Relaxed structures: amorphous In70Al16Ga14 oxide

A learned potential made each cell by melting and quenching, and DFT then relaxed it at 0 K.

A cell of the glass, with its volume free (Al6Ga6In28O60), relaxed in r2SCAN+rVV10:
100
Lattice="10.917 0 0 0 10.917 0 0 0 10.917" pbc="T T T"
O 10.523 8.531 0.087
In 8.724 9.932 0.261
In 4.686 0.01 0.439
O 8.081 1.207 0.476
O 10.268 3.414 0.471
Ga 9.934 1.644 0.648
O 4.057 8.861 0.62
In 3.908 3.912 0.775
In 6.087 7.816 0.898
O 4.866 2.056 0.992
O 5.515 5.221 1.044
In 9.133 5.195 0.973
O 6.663 9.823 1.074
In 1.419 6.064 1.186
In 6.81 2.639 1.602
O 7.824 6.943 1.678
O 2.328 4.304 2.094
O 0 1.249 2.195
O 8.823 9.97 2.37
O 7.932 4.229 2.471
O 10.425 5.708 2.63
O 2.19 7.12 2.742
In 3.421 8.754 2.692
O 4.888 10.505 2.748
O 5.304 7.587 2.825
Al 6.852 10.454 2.758
In 1.015 2.942 2.96
In 6.203 5.532 3.078
O 7.031 1.25 3.242
In 8.712 7.932 3.236
O 2.029 10.273 3.238
In 10.83 10.334 3.227
O 5.48 3.5 3.622
O 10.637 8.337 3.638
O 10.077 3.218 3.887
Ga 9.21 4.886 3.867
O 2.613 2.243 4.105
In 3.581 0.415 4.209
O 7.155 9.373 4.228
In 0.833 6.709 4.32
O 7.823 6.207 4.375
In 3.583 4.107 4.505
Al 6.259 2.178 4.568
O 1.642 4.785 4.827
O 4.81 6.002 4.799
O 9.412 0.083 4.91
Ga 9.371 1.906 4.945
In 5.588 8.079 4.863
O 3.838 9.172 5.118
O 10.073 5.604 5.43
O 5.148 1.119 5.454
O 7.73 2.684 5.457
Al 8.191 9.913 5.619
O 1.206 7.908 6.023
O 9.105 8.474 5.998
O 10.583 2.163 6.315
O 4.463 3.821 6.371
In 0.413 4.166 6.437
In 8.525 6.443 6.651
O 6.499 7.501 6.677
In 5.232 5.725 6.849
In 2.95 8.445 6.941
Ga 10.686 8.477 7.021
O 7.173 10.354 6.959
In 5.321 0.38 7.497
In 8.022 3.257 7.474
O 7.095 5.138 7.636
Al 4.642 3.052 7.896
O 9.742 4.301 7.873
O 3.625 6.587 7.874
O 0.16 10.025 7.898
In 10.32 0.95 8.021
O 10.029 7.092 8.042
O 4.596 9.354 8.024
O 3.631 1.646 8.109
O 6.209 2.311 8.091
O 1.569 4.743 8.06
In 6.651 8.803 8.387
O 8.556 1.637 8.671
O 2.027 8.524 8.877
O 0.743 2.122 8.977
O 4.636 4.463 8.965
Al 2.95 5.16 9.026
Ga 2.439 1.783 9.524
In 0.132 4.089 9.51
O 8.296 8.726 9.566
O 6.025 0.23 9.656
Al 7.148 1.649 9.736
In 3.744 7.867 9.736
O 5.795 7.296 9.799
Ga 9.656 7.304 9.835
In 6.467 5.208 9.874
In 0.968 9.839 10.018
O 8.385 5.917 10.125
O 2.57 3.534 10.174
O 10.329 0.259 10.411
O 2.629 0.259 10.544
O 7.025 3.296 10.469
O 2.933 6.079 10.572
O 10.9 5.889 10.651

A cell of the glass, with its volume free (Al7Ga5In28O60), relaxed in r2SCAN+rVV10:
100
Lattice="10.8036 0 0 0 10.8036 0 0 0 10.8036" pbc="T T T"
In 6.092 0.134 0.093
O 2.009 1.677 0.089
O 9.753 0.203 0.337
O 10.535 5.81 0.286
O 3.103 6.922 0.348
O 2.003 4.489 0.715
O 10.41 2.954 0.76
In 8.919 4.529 0.761
O 7.195 9.247 0.986
O 7.457 6.087 1.142
Al 1.453 2.91 1.395
O 5.978 3.918 1.575
O 1.835 9.457 1.703
Al 0.725 5.491 1.765
O 5.229 7.155 1.846
O 9.947 8.281 1.811
O 4.825 0.17 1.932
In 2.766 0.511 1.944
O 7.279 1.01 1.892
In 9.529 1.198 2.128
Al 6.004 5.575 2.193
O 3.397 2.591 2.349
Ga 3.393 6.961 2.303
O 1.511 6.912 2.414
O 0.942 1.56 2.511
In 5.495 2.145 2.505
O 9.862 5.385 2.712
In 8.547 7.072 2.733
Al 0.654 8.508 2.682
In 6.547 9.985 2.805
O 1.319 4.149 2.961
O 4.048 5.219 3.103
O 8.918 2.763 3.372
O 10.36 10.565 3.538
Al 2.982 3.802 3.56
O 6.874 5.925 3.697
O 7.98 8.78 3.938
O 2.585 0.246 4.031
O 3.475 7.753 4.109
Al 0.904 0.773 4.213
In 10.45 3.957 4.274
O 0.379 8.162 4.405
O 5.934 2.012 4.486
O 5.635 9.938 4.699
In 4.673 6.194 4.904
In 7.895 2.225 5.107
O 0.509 2.251 5.126
O 3.16 3.352 5.232
In 9.75 9.477 5.252
Ga 6.833 8.771 5.418
In 3.697 10.216 5.433
In 7.43 5.419 5.633
In 1.953 7.353 5.589
O 0.776 5.226 5.703
O 8.976 0.663 5.922
O 8.939 3.994 5.911
O 5.573 4.576 5.911
O 8.828 6.927 5.983
O 0.803 10.492 5.979
O 6.075 7.274 6.063
In 4.949 2.544 6.285
O 3.343 5.995 6.559
Ga 10.296 6.126 6.686
O 7.995 9.281 6.787
In 10.788 1.425 6.926
O 3.124 8.834 6.866
In 2.182 4.167 7.013
O 4.254 0.631 7.142
O 6.994 2.296 7.128
O 0.544 7.587 7.149
In 8.042 0.466 7.838
In 4.968 5.54 7.924
O 7.111 5.451 7.88
In 7.637 7.499 7.902
In 1.139 9.431 7.882
O 3.988 3.443 7.978
O 1.412 2.387 8.161
In 8.334 3.823 8.17
O 9.933 5.414 8.345
In 4.622 9.518 8.359
O 9.417 2.126 8.454
O 10.316 10.603 8.5
O 5.549 7.532 8.709
O 1.995 5.488 8.922
O 6.553 10.418 8.937
In 3.261 1.675 9.046
O 2.597 10.339 9.14
Ga 0.378 6.305 9.436
O 8.243 7.782 9.79
O 0.632 8.192 9.785
In 0.032 1.51 9.931
O 4.711 5.007 10.034
O 7.624 3.648 10.163
O 5.044 1.921 10.323
Al 2.986 5.355 10.379
Ga 5.816 3.594 10.533
O 4.623 9.316 10.504
In 2.527 8.828 10.664
In 9.553 9.025 10.711
In 6.185 7.692 10.783

A cell of the glass, with its volume free (Al6Ga6In28O60), relaxed in r2SCAN+rVV10:
100
Lattice="10.7774 0 0 0 10.7774 0 0 0 10.7774" pbc="T T T"
O 6.513 4.425 0.135
In 0.854 0.148 0.326
In 3.651 8.352 0.347
O 2.567 1.397 0.385
O 9.898 1.654 0.539
O 8.541 7.244 0.701
In 1.142 5.462 0.779
In 8.342 5.19 0.879
In 4.586 4.774 0.983
O 4.573 2.563 1.131
In 6.652 2.457 1.255
O 0.075 9.393 1.602
O 7.952 10.21 1.652
O 4.166 6.634 1.804
O 10.215 4.758 1.874
Ga 2.784 2.256 2.046
O 2.657 4.199 1.992
O 2.724 9.247 2.053
In 9.044 8.557 2.235
In 9.992 2.466 2.53
O 8.046 3.418 2.474
O 6.815 5.753 2.51
O 1.375 6.677 2.481
O 5.375 9.385 2.479
O 1.107 1.618 2.733
Ga 1.149 8.52 2.809
O 6.36 1.212 2.866
Al 6.838 10.243 3.034
In 5.689 7.395 3.105
Ga 3.827 10.05 3.274
O 3.546 1.131 3.412
In 2.885 5.636 3.565
Al 7.26 4.547 3.656
O 7.476 8.411 3.706
O 9.413 0.754 3.759
In 10.367 5.656 3.847
O 10.153 7.732 3.859
O 5.923 3.728 4.421
O 10.744 3.585 4.491
O 1.396 9.373 4.473
In 0.629 0.577 4.605
Ga 6.257 1.859 4.583
O 4.477 6.448 4.625
O 8.464 5.073 4.79
O 6.899 10.64 4.842
O 3.205 3.62 4.862
O 4.307 9.506 4.943
Al 3.418 1.839 5.025
O 1.362 5.939 5.081
Al 8.588 0.502 5.343
O 4.915 1.377 5.793
O 7.66 2.031 5.809
In 8.076 8.068 5.777
In 9.164 3.383 5.931
In 0.595 7.988 5.908
O 2.097 1.292 5.994
O 10.093 1.401 6.147
In 1.361 4.009 6.063
In 4.787 4.38 6.141
Al 5.538 10.26 6.136
O 9.143 9.803 6.176
In 4.094 7.818 6.267
O 6.192 8.451 6.524
O 9.654 6.918 6.57
O 4.759 6.069 7.311
O 2.169 7.378 7.343
O 0.897 9.647 7.314
O 10.331 4.236 7.42
O 4.154 9.648 7.438
O 2.767 4.147 7.519
O 6.489 0.016 7.575
O 6.242 3.825 7.622
In 10.085 0.154 7.836
In 2.569 0.129 7.907
In 6.599 1.904 8.191
Ga 9.457 5.774 8.188
O 7.74 6.593 8.634
O 8.715 1.555 8.736
In 3.069 6.028 8.662
O 1 1.505 8.783
O 4.075 1.512 8.816
In 5.776 9.144 8.806
In 6.042 5.453 8.997
In 0.967 8.394 9.086
In 2.636 2.939 9.302
O 10.175 7.134 9.286
In 10.205 2.904 9.498
O 4.888 7.314 9.636
O 7.696 9.191 9.562
O 9.06 4.599 9.749
O 4.033 4.565 9.798
Al 8.562 7.726 9.783
O 10.205 10.001 9.757
O 2.268 9.751 9.892
O 1.105 4.06 10.09
O 6.502 1.351 10.323
O 2.086 6.938 10.341
In 8.366 0.16 10.509
Ga 4.462 0.96 10.586
O 4.888 9.971 10.585

A cell of the glass, with its volume free (Al7Ga5In28O60), relaxed in r2SCAN+rVV10:
100
Lattice="10.9753 0 0 0 10.9753 0 0 0 10.9753" pbc="T T T"
In 4.185 4.734 0.106
Al 9.469 8.216 0.141
O 2.361 10.654 0.118
O 10.236 6.642 0.213
In 0.339 10.76 0.414
In 1.214 5.919 0.452
O 5.836 9.08 0.521
In 6.493 2.52 0.564
O 10.76 4.309 0.738
In 3.573 8.456 0.839
O 4.748 6.628 0.992
In 3.692 0.891 1.143
Al 9.261 5.323 1.088
O 8.466 2.424 1.179
O 5.695 0.867 1.516
In 1.017 2.873 1.5
O 2.511 4.425 1.467
O 7.708 6.308 1.484
O 1.969 7.397 1.749
O 5.438 3.972 1.812
O 9.219 8.765 1.758
O 3.874 9.925 2.307
O 10.919 10.864 2.404
In 6.166 10.018 2.482
O 2.446 1.832 2.642
In 5.957 5.829 2.615
O 9.741 5.507 2.851
O 7.971 10.867 2.931
In 8.781 1.807 3.144
Al 9.514 9.983 3.077
In 3.484 3.827 3.248
O 10.708 2.783 3.281
In 8.524 7.254 3.307
O 6.387 8.027 3.265
In 2.366 6.753 3.705
Al 10.744 4.474 3.896
O 4.258 5.76 3.855
O 1.497 4.813 4.023
Al 3.692 9.967 4.044
In 0.811 0.927 4.128
O 7.656 2.994 4.396
O 9.326 8.785 4.395
O 7.238 5.917 4.49
O 5.229 10.688 4.535
O 9.766 0.386 4.603
O 3.661 8.286 4.657
O 2.181 10.463 4.742
O 4.257 2.869 4.847
In 5.58 7.344 5.115
O 0.925 7.389 5.113
Ga 8.074 4.559 5.45
O 9.941 4.754 5.483
In 6.126 2.267 5.613
In 8.602 10.139 5.833
O 1.016 1.872 5.926
In 2.02 8.819 6.139
O 6.817 8.8 6.25
In 2.949 2.443 6.403
In 0.549 5.872 6.516
In 5.465 10.375 6.63
O 7.329 0.643 6.833
O 6.942 3.87 6.761
O 4.752 1.344 6.932
O 5.143 6.462 6.895
O 1.626 4.106 7.084
O 2.466 6.696 7.338
O 3.732 9.438 7.27
O 9.054 9.179 7.6
O 7.733 6.218 7.695
O 1.043 9.754 7.746
Ga 6.036 5.11 7.817
In 0.345 2.367 7.855
O 4.308 3.945 7.896
Ga 7.566 8.076 7.948
Ga 2.799 5.028 8.146
O 10.695 6.945 8.129
In 4.141 7.589 8.336
O 2.368 1.565 8.383
Ga 10.645 8.777 8.415
Al 7.835 1.04 8.58
O 9.528 1.505 8.637
O 10.449 4.046 8.757
In 4.665 2.063 8.917
O 5.985 8.537 8.899
In 2.694 10.442 8.967
In 9.265 5.737 9.062
O 6.783 2.303 9.378
O 4.687 0.03 9.564
O 5.526 5.656 9.571
O 7.561 10.683 9.64
O 3.047 8.42 9.843
O 2.539 5.365 9.923
O 8.283 7.711 9.895
Al 6.051 9.989 9.994
O 10.578 9.252 10.233
In 9.557 2.885 10.34
O 8.36 4.648 10.617
In 6.496 7.092 10.8
O 0.299 1.751 10.894
O 4.257 2.619 10.859

A cell of the glass, with its volume free (Al6Ga6In28O60), relaxed in r2SCAN+rVV10:
100
Lattice="10.849 0 0 0 10.849 0 0 0 10.849" pbc="T T T"
In 5.364 1.344 0.155
O 1.337 8.564 0.161
O 3.912 5.492 0.31
O 10.157 2.612 0.469
O 9.737 6.024 0.457
O 6.709 6.845 0.714
In 8.277 10.362 0.696
In 0.276 4.514 0.853
O 4.006 0.097 1.047
O 7.374 1.445 1.116
In 3.067 7.267 1.073
O 10.345 10.737 1.132
O 7.51 4.291 1.192
Al 8.186 5.953 1.236
O 2.121 2.566 1.494
O 5.014 2.862 1.671
In 5.371 5.017 1.669
O 1.472 6.01 1.719
Ga 0.845 9.449 1.79
In 0.264 1.696 2.287
Ga 6.406 7.853 2.353
O 7.778 9.229 2.398
O 2.631 8.734 2.52
Al 3.49 2.852 2.563
O 4.776 6.888 2.585
In 7.171 2.677 2.721
O 1.326 0.051 3.011
O 0.122 3.718 2.991
O 7.81 6.586 2.956
In 3.58 10.578 3.037
O 10.832 8.492 3.129
O 3.412 4.381 3.46
O 5.477 9.209 3.521
O 6.104 4.269 3.614
In 1.623 5.453 3.644
O 3.505 1.676 3.854
Ga 7.102 10.029 3.934
O 6.883 0.955 3.977
In 9.358 7.546 4.097
O 8.54 3.122 4.342
O 9.63 5.539 4.595
In 4.192 7.856 4.561
In 1.252 9.136 4.691
Al 10.288 3.829 4.767
In 7.603 5.107 4.826
O 2.269 7.088 4.968
O 3.258 9.811 5.04
O 0.153 2.127 5.132
In 4.682 4.47 5.216
O 7.994 8.899 5.175
In 2.191 2.116 5.442
O 1.033 4.619 5.448
O 5.598 6.403 5.354
In 7.298 1.949 5.763
O 10.562 7.903 5.893
O 0.445 10.45 6.079
O 6.516 3.816 6.32
O 3.52 3.333 6.404
In 6.781 7.77 6.628
O 5.732 0.84 6.686
O 8.758 0.829 6.728
Al 10.213 1.866 6.732
O 9.699 3.597 6.743
In 1.019 6.36 6.654
O 4.89 8.676 6.657
O 7.943 5.975 6.845
In 9.517 9.555 6.882
Ga 4.079 10.383 6.861
O 2.747 0.864 7.008
Al 1.327 10.646 7.62
Ga 9.315 5.041 7.826
In 4.578 2.248 7.95
O 7.69 9.14 7.943
O 0.402 1.364 8.026
Ga 6.566 4.981 7.996
O 2.574 6.188 8.045
O 2.578 9.368 8.014
O 4.924 4.355 8.343
In 3.931 7.665 8.263
O 10.559 6.277 8.357
In 6.886 0.18 8.522
O 5.987 6.843 8.456
O 10.805 9.625 8.627
O 4.626 0.024 8.748
O 8.055 4.472 9.066
O 6.382 2.121 9.316
In 3.221 4.709 9.405
O 8.616 0.815 9.671
In 10.59 0.575 9.893
O 3.745 2.527 9.895
In 10.527 7.759 9.925
In 6.764 8.138 9.907
O 1.417 3.854 10.026
In 3.201 10.034 10.129
O 1.741 0.677 10.27
O 4.175 8.19 10.281
In 8.158 2.818 10.42
O 6.454 10.105 10.498
Al 2.175 2.338 10.591
O 8.747 8.515 10.556

A cell of the glass, with its volume free (Al6Ga6In28O60), relaxed in r2SCAN+rVV10:
100
Lattice="10.7776 0 0 0 10.7776 0 0 0 10.7776" pbc="T T T"
O 3.72 6.592 0.004
In 1.758 1.749 0.228
O 5.992 1.787 0.222
O 6.195 4.993 0.243
O 8.199 9.464 0.231
O 10.623 8.237 0.785
O 5.328 8.877 0.783
O 2.628 8.937 0.87
O 0.062 2.746 1.024
In 4.329 4.734 1.168
In 4.132 10.641 1.246
O 2.634 3.486 1.281
O 9.828 5.125 1.291
O 1.552 6.23 1.446
In 7.795 5.635 1.508
Al 3.984 7.858 1.47
Ga 0.86 9.735 1.545
O 7.736 0.778 1.757
Al 6.341 2.073 1.97
O 2.365 0.771 2.087
In 9.409 1.871 2.167
In 0.891 4.372 2.211
Ga 0.086 7.096 2.279
In 8.276 9.47 2.327
O 7.757 3.235 2.529
O 5.12 3.342 2.529
O 4.341 6.443 2.485
O 10.14 10.581 2.531
O 5.279 0.798 2.709
O 9.109 7.478 2.972
In 3.353 2.359 3.111
O 0.96 8.59 3.086
O 3.991 9.119 3.111
O 7.052 5.634 3.531
O 6.929 9.188 3.812
O 0.487 5.881 3.857
O 1.768 3.575 4.016
O 9.915 2.032 4.13
Al 7.659 4.072 4.085
Ga 2.445 8.788 4.086
In 5.25 6.417 4.318
In 10.671 0.139 4.547
In 5.173 10.396 4.453
O 3.95 1.521 4.934
In 9.603 6.722 4.918
O 1.795 10.294 4.934
O 9.084 4.624 5.148
In 2.285 5.467 5.116
O 3.021 7.397 5.131
O 4.274 4.747 5.223
O 6.911 3.208 5.407
In 0.071 3.3 5.439
Ga 7.265 8.786 5.607
O 5.591 7.87 5.718
O 9.224 10.073 5.801
In 4.975 2.988 6.117
O 6.539 10.455 6.115
Ga 2.591 0.742 6.151
O 0.895 1.565 6.294
O 8.22 7.392 6.348
O 0.274 7.5 6.313
O 3.931 10.218 6.487
O 1.235 4.576 6.734
O 9.437 2.35 7.02
In 8.158 3.95 7.04
In 3.945 8.114 6.994
In 7.919 0.801 7.057
O 3.424 2.103 7.415
In 10.335 9.219 7.358
O 3.31 6.209 7.678
O 6.217 2.086 7.775
Al 0.044 1.29 7.946
O 1.135 10.505 7.908
In 0.578 6.292 7.966
O 6.663 4.895 8.119
In 4.692 0.535 8.334
O 9.509 5.131 8.305
In 2.416 3.73 8.387
In 7.957 6.651 8.449
O 9.356 0.274 8.519
O 6.094 7.522 8.689
O 9.556 8.01 8.789
O 4.061 9.169 8.874
O 0.795 2.469 9.093
In 4.842 5.906 9.056
O 6.499 10.466 9.06
O 1.462 7.684 9.284
O 4.181 3.966 9.515
In 2.105 9.647 9.603
In 6.315 3.317 9.655
O 1.245 5.092 9.682
Ga 5.756 8.934 9.785
O 8.401 2.746 9.941
O 3.425 0.669 10.117
In 10.094 4.001 10.137
In 7.909 0.659 10.32
Al 1.937 6.552 10.547
Al 9.269 8.186 10.505
O 8.216 6.79 10.616
O 0.68 10.73 10.76
